Relaxed structures from a DFT study of As on Al's site in Al2O3 (R-3c)

They can include metastable forms, forms that only their symmetry keeps from distorting, and reference structures, such as a clean host or a free molecule. Many lattices were held, and may come from another functional. Learned potentials proposed many of the starting structures, and made any amorphous part.

A supercell with the defect (75 Al, 1 As and 114 O atoms, charge +1, net moment 1 μB), relaxed in HSE06:
190
Lattice="4.7596 10.9917 -4.3321 7.1393 -9.6178 -4.3321 -11.8989 -1.374 -4.3321" pbc="T T T"
Al -0.002 0.002 -11.069
Al -0.001 -2.746 -10.587
Al -2.38 1.374 -10.589
Al 2.365 1.379 -10.586
O 6.221 -0.001 -9.765
O -3.12 5.373 -9.753
O -3.108 -5.382 -9.75
O -0.923 -4.12 -9.748
O -3.11 -2.86 -9.748
O 1.651 -2.859 -9.748
O -0.729 -1.262 -9.747
O 4.028 -1.258 -9.742
O -3.304 0 -9.749
O 1.454 0.001 -9.745
O -0.731 1.262 -9.745
O 4.027 1.268 -9.745
O -3.108 2.859 -9.747
O 1.648 2.863 -9.744
O -0.924 4.124 -9.745
Al -4.759 -5.497 -8.917
Al 0.001 -5.495 -8.909
Al -2.379 -1.373 -8.917
Al 2.374 -1.373 -8.901
Al 7.139 -1.374 -8.905
Al -4.761 2.749 -8.909
Al -0.004 2.744 -8.902
Al 4.758 2.753 -8.898
Al -2.443 6.842 -8.91
Al -4.759 -8.244 -8.423
Al -2.372 -4.124 -8.431
Al 2.378 -4.12 -8.422
Al -4.761 0.008 -8.431
Al 0 0 -8.423
Al 4.756 -0.002 -8.411
Al 9.52 0.004 -8.411
Al -2.382 4.114 -8.425
Al 2.377 4.107 -8.42
Al -4.771 8.254 -8.42
O -3.839 -9.615 -7.578
O -6.41 -8.354 -7.581
O -1.65 -8.356 -7.579
O -4.027 -6.758 -7.582
O 0.731 -6.759 -7.582
O -6.214 -5.494 -7.578
O -1.455 -5.496 -7.582
O 3.305 -5.492 -7.581
O -4.029 -4.238 -7.586
O 0.729 -4.235 -7.584
O 5.49 -4.231 -7.584
O -6.415 -2.635 -7.586
O -1.654 -2.635 -7.577
O 3.108 -2.635 -7.582
O 7.868 -2.634 -7.586
O -3.834 -1.371 -7.586
O 0.921 -1.374 -7.581
O 5.684 -1.375 -7.587
O 10.439 -1.374 -7.584
O -6.41 -0.115 -7.577
O -1.653 -0.108 -7.582
O 3.107 -0.112 -7.579
O 7.866 -0.113 -7.586
O -4.032 1.487 -7.582
O 0.727 1.483 -7.578
O 5.489 1.483 -7.584
O 10.248 1.488 -7.578
O -6.216 2.749 -7.584
O -1.457 2.749 -7.579
O 3.303 2.744 -7.58
O 8.063 2.748 -7.582
O -4.031 4.012 -7.582
O 0.727 4.001 -7.577
O 5.49 4.006 -7.581
O -6.415 5.608 -7.581
O -1.655 5.62 -7.588
O 3.118 5.598 -7.582
O 0.955 6.789 -7.58
O -3.85 6.867 -7.582
O -6.415 8.133 -7.58
O -1.738 8.145 -7.58
O -4.038 9.736 -7.577
Al -4.76 -2.748 -6.815
Al -7.144 -6.873 -6.743
Al -2.372 -6.871 -6.74
Al 2.383 -6.857 -6.738
Al 0.006 -2.75 -6.743
Al 4.758 -2.748 -6.742
Al 9.521 -2.749 -6.742
Al -7.14 1.38 -6.743
Al -2.382 1.382 -6.74
Al 2.379 1.371 -6.736
Al 7.14 1.375 -6.742
Al -4.772 5.492 -6.738
Al -0.021 5.452 -6.711
Al 4.769 5.487 -6.738
Al -2.407 9.659 -6.711
Al -4.75 -5.524 -6.276
Al 0.008 -5.502 -6.266
Al 4.762 -5.496 -6.255
Al -7.169 -1.368 -6.276
Al -2.36 -1.352 -6.276
Al 2.38 -1.374 -6.257
Al 7.139 -1.374 -6.261
Al -9.519 2.748 -6.256
Al 0.004 2.733 -6.254
Al 4.758 2.747 -6.255
Al -4.757 2.758 -6.266
Al 7.13 6.867 -6.265
Al 2.381 -9.592 -6.233
Al -2.402 6.858 -6.233
Al 2.402 6.856 -6.233
O 4.036 -9.729 -5.41
O 1.648 -8.125 -5.412
O 6.413 -8.13 -5.413
O -0.924 -6.869 -5.415
O 3.838 -6.87 -5.415
O -3.108 -5.608 -5.417
O 1.653 -5.608 -5.418
O 6.411 -5.607 -5.415
O -5.522 -4.01 -5.438
O -0.714 -4.014 -5.421
O 4.033 -4.01 -5.415
O -3.285 -2.777 -5.437
O -8.062 -2.748 -5.417
O 1.458 -2.747 -5.415
O 6.218 -2.747 -5.416
O -10.244 -1.485 -5.412
O -5.471 -1.455 -5.438
O -0.73 -1.488 -5.413
O 4.032 -1.487 -5.418
O -7.865 0.112 -5.413
O -3.108 0.112 -5.417
O 1.652 0.11 -5.413
O 6.412 0.111 -5.416
O -10.441 1.376 -5.412
O -5.686 1.389 -5.421
O -0.923 1.37 -5.412
O 3.837 1.373 -5.414
O -7.869 2.636 -5.415
O -3.109 2.634 -5.415
O 1.652 2.633 -5.413
O 6.41 2.634 -5.415
O -5.489 4.236 -5.418
O -0.731 4.228 -5.413
O 4.031 4.233 -5.415
O -3.306 5.49 -5.413
O 1.455 5.491 -5.41
O 6.216 5.494 -5.418
O -0.73 6.762 -5.433
O 4.038 6.757 -5.412
O 1.649 8.353 -5.433
O 6.412 8.356 -5.415
O 3.844 9.618 -5.413
Al 4.763 -8.239 -4.569
Al -2.323 -4.163 -4.577
Al 2.38 -4.124 -4.577
Al -9.52 0.005 -4.57
Al 0.005 -0.002 -4.57
Al 4.758 0 -4.585
Al -4.752 0.069 -4.578
Al -2.383 4.118 -4.566
Al 2.382 4.116 -4.569
Al 4.765 8.242 -4.566
Al 2.382 -6.869 -4.09
Al 4.753 -2.753 -4.099
As -4.759 -2.747 -4.084
Al 0.009 -2.745 -4.093
Al -7.146 1.38 -4.093
Al -2.365 1.379 -4.088
Al 2.379 1.374 -4.091
Al 0.004 5.494 -4.079
Al 4.759 5.494 -4.09
O 3.107 -5.384 -3.252
O 0.921 -4.123 -3.25
O -1.659 -2.87 -3.256
O -6.204 -0.002 -3.256
O 3.108 -2.861 -3.25
O 0.727 -1.263 -3.247
O -3.977 -1.194 -3.248
O -1.448 0.003 -3.245
O 3.3 -0.003 -3.249
O -4.027 1.275 -3.25
O 0.732 1.262 -3.246
O -1.648 2.863 -3.247
O 3.109 2.859 -3.248
O 0.924 4.121 -3.246
O 3.108 5.383 -3.25
Al -2.33 -1.37 -2.378
Al 2.375 -1.38 -2.408
Al 0.003 2.749 -2.404
Al 0.012 0.011 -1.922
